Relaxed structures: Pm-3m ScPd3(111) on Pmc21 AlGaN2(100) [wurtzite (11-20)]

2 cells of ScPd3(111) on 2 of AlGaN2(100), with [10-1] along [010]; the film is strained by +4.8% and −3.1% in the plane and −0.2% along its normal. The learned potential PET-MAD placed the film on the substrate, for up to three pairs of terminations. DFT then relaxed up to 6 Å on each side of the interface, with the rest of the substrate held and the rest of the film rigid, and the same atoms of each slab alone.

The interface (24 Al, 24 Ga, 48 N, 36 Pd and 12 Sc atoms), relaxed in r2SCAN+rVV10:
144
Lattice="0 5.4351 0 -10.1755 0 0 0 0 44.8" pbc="T T F"
N -6.941 1.844 7.031
N -1.853 1.844 7.031
N -9.486 3.591 7.031
N -4.398 3.591 7.031
Al -5.182 1.993 7.242
Al -0.094 1.993 7.242
Al -7.726 3.441 7.246
Al -2.639 3.441 7.246
Ga -7.622 0.9 8.547
Ga -2.534 0.9 8.547
Ga -10.166 4.534 8.548
Ga -5.078 4.534 8.548
N -9.578 0.937 8.599
N -4.49 0.937 8.599
N -7.035 4.497 8.601
N -1.947 4.497 8.601
Al -10.173 1.819 10.189
N -6.981 1.841 10.165
Al -5.085 1.819 10.189
N -1.893 1.841 10.165
N -9.526 3.593 10.165
Al -7.63 3.615 10.19
N -4.438 3.593 10.165
Al -2.542 3.615 10.19
N -9.587 0.94 11.742
Ga -7.629 0.913 11.739
N -4.5 0.94 11.742
Ga -2.541 0.913 11.739
Ga -10.172 4.521 11.739
N -7.043 4.494 11.743
Ga -5.084 4.521 11.739
N -1.956 4.494 11.743
Al -5.088 1.816 13.308
Al 0 1.816 13.308
N -6.976 1.854 13.308
N -1.889 1.854 13.308
N -9.52 3.581 13.308
Al -7.632 3.619 13.308
N -4.433 3.581 13.308
Al -2.544 3.619 13.308
N -9.595 0.944 14.878
Ga -7.634 0.915 14.878
N -4.507 0.944 14.878
Ga -2.546 0.915 14.878
N -7.051 4.491 14.878
Ga -5.09 4.52 14.878
N -1.963 4.491 14.878
Ga -0.002 4.52 14.878
Al -5.088 1.816 16.449
Al 0 1.816 16.449
N -6.976 1.854 16.449
N -1.889 1.854 16.449
N -9.52 3.581 16.449
Al -7.632 3.619 16.449
N -4.433 3.581 16.449
Al -2.544 3.619 16.449
N -9.595 0.944 18.02
Ga -7.634 0.915 18.02
N -4.507 0.944 18.02
Ga -2.546 0.915 18.02
N -7.051 4.491 18.02
Ga -5.09 4.52 18.02
N -1.963 4.491 18.02
Ga -0.002 4.52 18.02
Al -5.089 1.829 19.593
N -1.895 1.849 19.591
Al -0.004 1.802 19.6
N -6.98 1.85 19.59
N -9.527 3.569 19.585
Al -7.638 3.615 19.583
N -4.438 3.599 19.597
Al -2.546 3.618 19.585
N -7.054 4.498 21.136
N -1.964 4.496 21.138
N -9.595 0.907 21.163
Ga -7.64 0.91 21.161
Ga -2.545 0.914 21.166
N -4.506 0.985 21.18
Ga -0.009 4.49 21.16
Ga -5.105 4.566 21.151
N -6.973 1.875 22.721
Al -5.093 1.905 22.742
N -1.87 1.879 22.717
N -9.507 3.499 22.705
Al -7.634 3.619 22.719
Al -2.553 3.624 22.711
N -4.431 3.663 22.74
Al -10.168 1.741 22.767
N -6.972 4.599 24.124
N -1.938 4.572 24.145
Ga -0.046 4.369 24.248
Ga -5.099 4.735 24.224
N -9.588 0.805 24.304
Ga -7.648 0.932 24.272
Ga -2.503 0.945 24.28
N -4.443 1.161 24.332
Sc -4.525 2.428 26.154
Pd -7.012 4.217 26.253
Pd -1.9 4.347 26.303
Sc -9.599 0.48 26.41
Pd -9.535 3.141 26.385
Pd -4.434 5.262 26.546
Pd -7.068 1.575 26.563
Pd -1.94 1.652 26.577
Pd -5.995 2.945 28.633
Pd -8.532 4.338 28.639
Sc -6.066 0.165 28.744
Pd -0.97 0.194 28.693
Pd -3.59 1.444 28.69
Pd -8.646 1.62 28.735
Pd -3.413 4.132 28.675
Sc -0.916 2.969 28.764
Pd -7.681 0.185 30.963
Sc -2.594 0.184 30.962
Pd -5.138 1.542 30.962
Pd -0.05 1.542 30.961
Sc -7.682 2.902 30.962
Pd -2.593 2.902 30.963
Pd -5.138 4.26 30.961
Pd -0.05 4.26 30.962
Sc -9.377 0.184 33.247
Pd -4.289 0.185 33.247
Pd -6.833 1.542 33.246
Pd -1.746 1.542 33.246
Pd -9.377 2.902 33.247
Sc -4.29 2.902 33.247
Pd -6.833 4.26 33.246
Pd -1.746 4.26 33.246
Sc -5.934 0.183 35.548
Pd -0.849 0.185 35.507
Pd -8.481 1.541 35.514
Pd -3.393 1.546 35.514
Pd -5.937 2.902 35.507
Sc -0.847 2.9 35.548
Pd -8.48 4.263 35.514
Pd -3.393 4.259 35.514
Sc -2.509 0.185 37.679
Sc -7.596 2.903 37.679
Pd -7.56 0.184 37.77
Pd -5.066 1.53 37.757
Pd -10.152 1.553 37.758
Pd -2.472 2.901 37.77
Pd -10.154 4.247 37.757
Pd -5.064 4.27 37.758

The strained slab of Pm-3m ScPd3(111) alone (36 Pd and 12 Sc atoms), relaxed in r2SCAN+rVV10:
48
Lattice="0 5.4351 0 -10.1755 0 0 0 0 25.6" pbc="T T F"
Pd -4.5 0.196 7.132
Pd -7.013 1.552 7.147
Pd -1.926 1.558 7.147
Pd -9.588 2.914 7.132
Pd -7.013 4.275 7.147
Pd -1.925 4.27 7.147
Sc -9.546 0.197 7.229
Sc -4.458 2.915 7.229
Sc -6.124 0.196 9.367
Pd -1.015 0.197 9.388
Pd -8.659 1.557 9.386
Pd -3.571 1.554 9.386
Pd -6.103 2.914 9.388
Sc -1.036 2.914 9.367
Pd -8.659 4.271 9.386
Pd -3.571 4.275 9.385
Pd -7.737 0.197 11.657
Sc -2.651 0.196 11.656
Pd -5.194 1.554 11.656
Pd -0.107 1.554 11.655
Sc -7.738 2.914 11.656
Pd -2.65 2.914 11.657
Pd -5.194 4.272 11.655
Pd -0.107 4.272 11.656
Sc -9.434 0.196 13.94
Pd -4.346 0.197 13.941
Pd -6.89 1.554 13.939
Pd -1.803 1.554 13.94
Pd -9.433 2.914 13.941
Sc -4.347 2.914 13.94
Pd -6.89 4.272 13.94
Pd -1.802 4.272 13.939
Sc -5.991 0.195 16.242
Pd -0.906 0.197 16.201
Pd -8.537 1.553 16.207
Pd -3.449 1.558 16.207
Pd -5.993 2.914 16.201
Sc -0.903 2.912 16.242
Pd -8.537 4.275 16.207
Pd -3.45 4.27 16.207
Sc -2.566 0.197 18.373
Pd -5.123 1.541 18.45
Sc -7.653 2.915 18.373
Pd -0.035 4.259 18.45
Pd -7.617 0.196 18.463
Pd -0.033 1.564 18.451
Pd -2.529 2.913 18.463
Pd -5.121 4.282 18.451

The interface (24 Al, 24 Ga, 48 N, 36 Pd and 12 Sc atoms), relaxed in r2SCAN+rVV10:
144
Lattice="0 5.4351 0 -10.1755 0 0 0 0 44.8" pbc="T T F"
N -9.56 0.947 7.058
N -4.472 0.947 7.058
N -7.017 4.485 7.058
N -1.93 4.485 7.058
Ga -7.752 0.736 7.238
Ga -2.664 0.736 7.238
Ga -5.208 4.695 7.238
Ga -0.12 4.695 7.238
Al -10.172 1.836 8.566
N -6.972 1.845 8.591
Al -5.084 1.836 8.566
N -1.884 1.845 8.591
N -9.519 3.588 8.592
Al -7.631 3.597 8.565
N -4.431 3.588 8.592
Al -2.543 3.597 8.565
Ga -7.635 0.906 10.191
Ga -2.547 0.906 10.191
N -9.597 0.953 10.168
N -4.509 0.953 10.168
N -7.054 4.481 10.167
Ga -5.092 4.528 10.192
N -1.966 4.481 10.167
Ga -0.004 4.528 10.192
N -6.981 1.85 11.741
Al -5.09 1.818 11.743
N -1.894 1.85 11.741
Al -0.002 1.818 11.743
N -9.526 3.585 11.742
Al -7.634 3.617 11.742
N -4.438 3.585 11.742
Al -2.546 3.617 11.742
N -9.595 0.944 13.31
Ga -7.634 0.915 13.31
N -4.507 0.944 13.31
Ga -2.546 0.915 13.31
N -7.051 4.491 13.31
Ga -5.09 4.52 13.31
N -1.963 4.491 13.31
Ga -0.002 4.52 13.31
Al -5.088 1.816 14.881
Al 0 1.816 14.881
N -6.976 1.854 14.881
N -1.889 1.854 14.881
N -9.52 3.581 14.881
Al -7.632 3.619 14.881
N -4.433 3.581 14.881
Al -2.544 3.619 14.881
N -9.595 0.944 16.452
Ga -7.634 0.915 16.452
N -4.507 0.944 16.452
Ga -2.546 0.915 16.452
N -7.051 4.491 16.452
Ga -5.09 4.52 16.452
N -1.963 4.491 16.452
Ga -0.002 4.52 16.452
Al -5.088 1.816 18.023
Al 0 1.816 18.023
N -6.976 1.854 18.023
N -1.889 1.854 18.023
N -9.52 3.581 18.023
Al -7.632 3.619 18.023
N -4.433 3.581 18.023
Al -2.544 3.619 18.023
N -9.591 0.944 19.591
Ga -7.631 0.931 19.607
N -4.501 0.94 19.59
Ga -2.544 0.902 19.596
Ga -10.174 4.523 19.586
N -7.045 4.512 19.58
Ga -5.089 4.522 19.587
N -1.957 4.481 19.595
N -9.519 3.587 21.14
N -4.429 3.582 21.142
Al -7.631 3.653 21.15
Al -10.166 1.818 21.165
Al -5.085 1.821 21.157
N -1.89 1.806 21.191
N -6.974 1.887 21.173
Al -2.544 3.579 21.152
N -9.563 0.931 22.721
N -4.497 0.918 22.72
N -1.937 4.415 22.738
Ga -5.088 4.521 22.729
Ga 0 4.535 22.714
N -7.029 4.584 22.69
Ga -2.553 0.817 22.757
Ga -7.616 0.996 22.791
N -9.492 3.531 24.147
N -4.354 3.505 24.142
Al -5.099 1.837 24.246
Al -2.544 3.38 24.197
Al -7.674 3.732 24.204
Al -10.139 1.818 24.266
N -6.955 1.988 24.342
N -1.828 1.621 24.37
Sc -1.917 0.268 26.226
Pd -4.342 3.986 26.247
Pd -9.416 3.826 26.297
Pd -6.887 5.057 26.315
Pd -9.496 1.077 26.543
Pd -4.461 1.2 26.535
Sc -6.984 2.31 26.477
Pd -1.764 2.891 26.497
Pd -5.914 3.866 28.617
Pd -0.809 4.065 28.642
Pd -3.383 5.265 28.625
Pd -6.013 1.145 28.727
Pd -0.955 1.313 28.682
Pd -8.539 2.558 28.688
Sc -3.423 2.609 28.716
Sc -8.457 5.221 28.741
Pd -7.606 1.217 30.947
Pd -2.518 1.216 30.946
Sc -10.149 2.576 30.947
Pd -5.061 2.577 30.947
Pd -7.605 3.934 30.946
Pd -2.518 3.934 30.947
Pd -10.149 5.294 30.947
Sc -5.062 5.294 30.947
Pd -9.301 1.216 33.23
Pd -4.214 1.217 33.231
Sc -6.758 2.576 33.231
Pd -1.669 2.577 33.232
Pd -9.301 3.934 33.231
Pd -4.213 3.934 33.23
Pd -6.757 5.294 33.232
Sc -1.67 5.294 33.231
Pd -5.86 1.22 35.498
Pd -0.773 1.215 35.498
Pd -8.404 2.577 35.492
Sc -3.314 2.575 35.533
Pd -5.861 3.933 35.498
Pd -0.773 3.938 35.498
Sc -8.402 5.292 35.533
Pd -3.317 5.294 35.492
Pd -7.534 1.204 37.741
Pd -2.444 1.227 37.742
Sc -10.064 2.577 37.663
Pd -7.532 3.944 37.742
Pd -2.446 3.921 37.741
Sc -4.977 5.295 37.663
Pd -4.94 2.575 37.755
Pd -10.028 5.293 37.755
